Relaxed structures from a DFT study of the aqueous oxidation of the Si-H bond of Si(OH)2F-H by H2O2; 3 further explicit waters, multistep oxidation

They can include metastable forms and fragments. Learned potentials proposed many of the starting structures.

The reactants' complex (1 F, 11 H, 7 O and 1 Si atoms, singlet), relaxed in B3LYP-D4 in a continuum of water:
20
pbc="F F F"
O 1.05 -0.86 0.196
Si 0.904 -1.275 1.768
O -0.488 -2.046 2.034
F 0.96 0.11 2.614
H 2.009 -2.103 2.259
O -1.735 -0.141 -1.443
O -0.738 -1.103 -1.839
O -2.671 -1.028 0.968
O -0.388 2.144 -1.616
O 2.122 1.448 -0.596
H 1.519 -0.022 -0.073
H -1.342 -1.672 1.653
H -1.257 0.738 -1.532
H -0.111 -1.102 -1.07
H -3.008 -0.284 1.491
H -2.367 -0.631 0.114
H -0.29 2.462 -2.527
H 0.529 1.96 -1.307
H 2.437 2.02 0.122
H 2.865 1.385 -1.218

The products' complex (1 F, 11 H, 7 O and 1 Si atoms, singlet), relaxed in B3LYP-D4 in a continuum of water:
20
pbc="F F F"
O -1.502 -0.899 -1.401
Si -1.257 -1.71 -0.031
O 0.22 -2.319 0.192
F -2.24 -2.985 -0.081
H -1.64 -1.063 2.12
O -1.75 -0.75 1.208
O 2.196 -0.696 0.831
O -1.141 1.98 1.126
O 0.466 0.51 -2.442
O 1.245 1.68 -0.107
H -0.751 -0.378 -1.819
H 0.978 -1.713 0.452
H -1.439 1.044 1.165
H 2.325 -0.638 1.79
H -1.798 2.43 0.573
H 0.384 1.878 0.351
H 0.834 0.985 -1.655
H 1.185 -0.059 -2.756
H 1.913 0.211 0.551
H 1.77 2.494 -0.066

An intermediate (1 F, 11 H, 7 O and 1 Si atoms, singlet), relaxed in B3LYP-D4 in a continuum of water:
20
pbc="F F F"
O -0.754 -0.544 -0.505
Si 0.911 -0.934 -0.936
O 1.992 0.149 -0.247
F 0.733 0.082 -2.28
H 1.186 -2.09 -1.82
O 1.026 -2.14 0.355
O 1.06 -1.608 1.714
O -1.491 1.845 -0.744
O 0.987 2.744 -0.166
O -1.719 -1.54 1.718
H -1.108 0.433 -0.66
H 2.254 -0.097 0.655
H -2.243 -2.355 1.652
H 0.109 -1.634 1.968
H -1.761 2.081 -1.646
H -0.623 2.309 -0.588
H 1.423 3.292 -0.837
H 1.441 1.869 -0.212
H -2.248 -0.928 2.255
H -1.176 -0.934 0.322

An intermediate (1 F, 11 H, 7 O and 1 Si atoms, singlet), relaxed in B3LYP-D4 in a continuum of water:
20
pbc="F F F"
O -1.835 0.186 0.068
Si -0.863 1.43 -0.522
O 0.53 1.828 0.342
F -1.783 2.635 0.297
H -1.182 2.025 -1.835
O 0.224 0.196 -1.361
O -0.511 -0.479 -2.404
O 1.277 -1.62 0.005
O 2.275 0.131 1.607
O -0.996 -2.211 1.045
H -2.598 0.501 0.576
H 0.393 2.563 0.959
H 0.444 -1.992 0.468
H -0.06 -0.16 -3.206
H 0.87 -0.881 -0.624
H 1.773 -1.059 0.699
H 1.71 0.823 1.178
H 3.191 0.39 1.421
H -1.466 -2.933 0.599
H -1.393 -1.373 0.691
